Relaxed structures: Fm-3m Al(111) on R-3m RbDyO2(10-14)

15 cells of Al(111) on 4 of RbDyO2(10-14), with [13-4] along [4-40-1]; the film is strained by +4.2% and −1.4% in the plane and −0.8% along its normal. The learned potential PET-MAD placed the film on the substrate, for up to three pairs of terminations. DFT then relaxed up to 6 Å on each side of the interface, with the rest of the substrate held and the rest of the film rigid, and the same atoms of each slab alone.

The interface (Al90Dy32O64Rb32), relaxed in r2SCAN+rVV10:
218
Lattice="6.9329 7.6131 0 -6.9329 7.6131 0 0 0 46.08" pbc="T T F"
Rb -1.725 4.134 6.541
Rb 1.742 4.134 6.541
Rb -1.725 11.747 6.541
Rb 1.741 11.747 6.541
O -3.471 6.509 6.829
O -0.004 6.509 6.829
O 3.462 6.509 6.829
O -0.004 14.122 6.829
Dy -5.202 7.896 7.09
Dy -1.736 7.896 7.09
Dy 1.731 7.896 7.09
Dy 5.197 7.896 7.09
O -0.002 1.851 7.197
O -3.469 9.465 7.197
O -0.002 9.465 7.197
O 3.464 9.465 7.197
O -5.201 8.079 9.265
O -1.735 8.079 9.265
O 1.732 8.079 9.265
O 5.198 8.079 9.265
Dy -0.001 2.004 9.473
Rb -3.463 5.701 9.478
Rb 0.003 5.701 9.478
Rb 3.469 5.701 9.478
Dy -3.468 9.617 9.473
Dy -0.001 9.617 9.473
Dy 3.465 9.617 9.473
Rb 0.003 13.315 9.478
O -1.735 3.46 9.758
O 1.732 3.46 9.758
O -1.735 11.073 9.758
O 1.732 11.073 9.758
O 0 2.028 11.811
O -3.466 9.642 11.811
O 0 9.642 11.811
O 3.466 9.642 11.811
Dy -1.733 3.528 12.061
Dy 1.733 3.528 12.061
Rb -5.2 7.334 12.061
Rb -1.733 7.335 12.061
Rb 1.733 7.335 12.061
Rb 5.2 7.334 12.061
Dy -1.733 11.141 12.061
Dy 1.733 11.141 12.061
O -3.466 5.027 12.31
O 0 5.027 12.31
O 3.466 5.027 12.31
O 0 12.64 12.31
O -1.733 3.607 14.365
O 1.733 3.607 14.365
O -1.733 11.22 14.365
O 1.733 11.22 14.365
Rb 0 1.3 14.614
Dy -3.466 5.106 14.614
Dy 0 5.106 14.614
Dy 3.466 5.106 14.614
Rb -3.466 8.913 14.614
Rb 0 8.913 14.614
Rb 3.466 8.913 14.614
Dy 0 12.719 14.614
O -5.2 6.606 14.864
O -1.733 6.606 14.864
O 1.733 6.606 14.864
O 5.2 6.606 14.864
O -3.466 5.185 16.918
O 0 5.185 16.918
O 3.466 5.185 16.918
O 0 12.798 16.918
Rb -1.733 2.878 17.168
Rb 1.733 2.878 17.168
Dy -5.2 6.685 17.168
Dy -1.733 6.685 17.168
Dy 1.733 6.685 17.168
Dy 5.2 6.685 17.168
Rb -1.733 10.491 17.168
Rb 1.733 10.491 17.168
O 0 0.571 17.417
O -3.466 8.184 17.417
O 0 8.184 17.417
O 3.466 8.184 17.417
O -5.2 6.763 19.472
O -1.733 6.763 19.472
O 1.733 6.763 19.472
O 5.2 6.763 19.472
Dy 0 0.65 19.721
Rb -3.466 4.456 19.721
Rb 0 4.456 19.721
Rb 3.466 4.456 19.721
Dy -3.466 8.263 19.721
Dy 0 8.263 19.721
Dy 3.466 8.263 19.721
Rb 0 12.069 19.721
O -1.733 2.149 19.971
O 1.733 2.149 19.971
O -1.733 9.762 19.971
O 1.733 9.762 19.971
O 0.021 0.75 22.024
O 3.467 8.339 22.008
O -3.466 8.374 22.028
O -0.021 8.363 22.024
Dy -1.734 2.202 22.242
Dy 1.734 9.815 22.242
Dy 1.748 2.242 22.269
Dy -1.748 9.855 22.268
Rb -5.192 6.074 22.397
Rb -1.739 6.073 22.394
Rb 1.722 6.082 22.409
Rb 5.212 6.082 22.408
O -0.009 3.747 22.59
O 3.466 11.348 22.576
O 0.009 11.361 22.59
O -3.467 11.408 22.67
O -1.737 2.241 24.464
O 1.763 2.325 24.507
O -1.763 9.939 24.507
O 1.737 9.854 24.463
Dy -0.028 3.631 24.819
Dy 0.028 11.244 24.818
Dy 3.466 11.221 24.81
Rb 0.027 0.121 25.006
Rb -3.465 7.7 25.035
Rb -0.027 7.735 25.003
Dy -3.467 11.309 24.951
Rb 3.466 7.628 25.076
O -1.782 5.132 25.276
O 1.58 5.207 25.318
O 1.781 12.745 25.276
O -1.58 12.818 25.322
Al -1.762 5.147 27.115
Al 1.225 5.387 27.118
Al 1.763 12.76 27.116
Al -1.227 12.994 27.122
Al -0.648 2.685 28.044
Al 0.631 10.304 28.044
Al 3.458 10.485 28.029
Al 2.067 2.27 28.088
Al -2.083 9.883 28.088
Al -3.472 7.238 28.25
Al -6.287 7.395 28.242
Al -0.659 7.4 28.241
Al 2.072 7.837 28.186
Al 4.848 7.829 28.189
Al 3.463 4.734 28.283
Al -0.698 0.781 30.437
Al -2.074 3.315 30.383
Al 0.703 3.297 30.387
Al -0.71 5.772 30.414
Al 2.041 5.845 30.385
Al 4.876 5.845 30.388
Al -4.861 8.334 30.442
Al -2.088 8.335 30.442
Al 0.682 8.395 30.437
Al -3.475 10.798 30.438
Al -0.721 10.91 30.388
Al 2.056 10.928 30.384
Al 0.692 13.384 30.417
Al -3.476 5.767 30.462
Al 3.458 8.396 30.458
Al 0.685 1.637 32.679
Al -3.475 4.175 32.679
Al -0.702 4.175 32.679
Al 2.071 4.175 32.679
Al -4.861 6.713 32.679
Al -2.088 6.713 32.679
Al 0.685 6.713 32.679
Al 3.458 6.713 32.679
Al -3.475 9.25 32.679
Al -0.702 9.25 32.679
Al 2.071 9.25 32.679
Al 4.845 9.25 32.679
Al -2.088 11.788 32.679
Al 0.685 11.788 32.679
Al -0.702 14.326 32.679
Al -0.702 2.483 34.958
Al 2.071 2.483 34.958
Al -2.088 5.021 34.958
Al 0.685 5.021 34.958
Al 3.458 5.021 34.958
Al -6.248 7.559 34.958
Al -3.475 7.559 34.958
Al -0.702 7.559 34.958
Al 2.071 7.559 34.958
Al 4.845 7.559 34.958
Al -2.088 10.096 34.958
Al 0.685 10.096 34.958
Al 3.458 10.096 34.958
Al -0.702 12.634 34.958
Al 2.071 12.634 34.958
Al -0.698 0.827 37.229
Al -2.085 3.365 37.229
Al 0.689 3.365 37.229
Al -3.471 5.902 37.229
Al -0.698 5.902 37.229
Al 2.075 5.902 37.229
Al 4.848 5.902 37.229
Al -4.858 8.44 37.229
Al -2.085 8.44 37.229
Al 0.688 8.44 37.229
Al 3.462 8.44 37.229
Al -3.471 10.978 37.229
Al -0.698 10.978 37.229
Al 2.075 10.978 37.229
Al 0.689 13.515 37.229
Al 0.689 1.696 39.53
Al -3.471 4.234 39.53
Al -0.697 4.234 39.53
Al 2.076 4.234 39.53
Al -4.857 6.772 39.53
Al -2.084 6.772 39.53
Al 0.689 6.772 39.53
Al 3.462 6.772 39.53
Al -3.47 9.309 39.53
Al -0.697 9.309 39.53
Al 2.076 9.309 39.53
Al 4.849 9.309 39.53
Al -2.084 11.847 39.53
Al 0.689 11.847 39.53
Al -0.697 14.385 39.53

The strained slab of Fm-3m Al(111) alone (Al90), relaxed in r2SCAN+rVV10:
90
Lattice="6.9329 7.6131 0 -6.9329 7.6131 0 0 0 25.6" pbc="T T F"
Al -0.702 2.42 7.112
Al 2.072 2.42 7.112
Al -2.088 4.957 7.112
Al 0.685 4.958 7.113
Al 3.458 4.957 7.112
Al -6.248 7.495 7.112
Al -3.475 7.495 7.113
Al -0.702 7.495 7.112
Al 2.072 7.495 7.112
Al 4.845 7.495 7.112
Al -2.088 10.033 7.113
Al 0.685 10.033 7.112
Al 3.458 10.033 7.112
Al -0.702 12.571 7.113
Al 2.071 12.571 7.113
Al -0.702 0.779 9.419
Al -2.088 3.317 9.419
Al 0.685 3.317 9.419
Al -3.475 5.854 9.419
Al -0.702 5.854 9.419
Al 2.071 5.854 9.419
Al 4.845 5.854 9.419
Al -4.862 8.392 9.419
Al -2.088 8.392 9.419
Al 0.685 8.392 9.419
Al 3.458 8.392 9.419
Al -3.475 10.93 9.419
Al -0.702 10.93 9.419
Al 2.071 10.93 9.419
Al 0.685 13.468 9.419
Al 0.685 1.67 11.661
Al -3.475 4.208 11.661
Al -0.701 4.208 11.661
Al 2.072 4.208 11.661
Al -4.861 6.746 11.661
Al -2.088 6.746 11.661
Al 0.685 6.746 11.661
Al 3.458 6.746 11.661
Al -3.475 9.284 11.661
Al -0.701 9.284 11.661
Al 2.072 9.284 11.661
Al 4.845 9.283 11.661
Al -2.088 11.821 11.661
Al 0.685 11.821 11.661
Al -0.701 14.359 11.661
Al -0.701 2.516 13.94
Al 2.072 2.516 13.94
Al -2.088 5.054 13.94
Al 0.685 5.054 13.94
Al 3.458 5.054 13.94
Al -6.248 7.592 13.94
Al -3.475 7.592 13.94
Al -0.701 7.592 13.94
Al 2.072 7.592 13.94
Al 4.845 7.592 13.94
Al -2.088 10.129 13.94
Al 0.685 10.129 13.94
Al 3.458 10.129 13.94
Al -0.701 12.667 13.94
Al 2.072 12.667 13.94
Al -0.698 0.86 16.211
Al -2.084 3.398 16.211
Al 0.689 3.398 16.211
Al -3.471 5.935 16.211
Al -0.698 5.935 16.211
Al 2.075 5.935 16.211
Al 4.849 5.935 16.211
Al -4.857 8.473 16.211
Al -2.084 8.473 16.211
Al 0.689 8.473 16.211
Al 3.462 8.473 16.211
Al -3.471 11.011 16.211
Al -0.698 11.011 16.211
Al 2.075 11.011 16.211
Al 0.689 13.549 16.211
Al 0.689 1.729 18.512
Al -3.47 4.267 18.512
Al -0.697 4.267 18.512
Al 2.076 4.267 18.512
Al -4.857 6.805 18.512
Al -2.084 6.805 18.512
Al 0.69 6.805 18.512
Al 3.463 6.805 18.512
Al -3.47 9.342 18.512
Al -0.697 9.342 18.512
Al 2.076 9.342 18.512
Al 4.849 9.342 18.512
Al -2.084 11.88 18.512
Al 0.689 11.88 18.512
Al -0.697 14.418 18.512
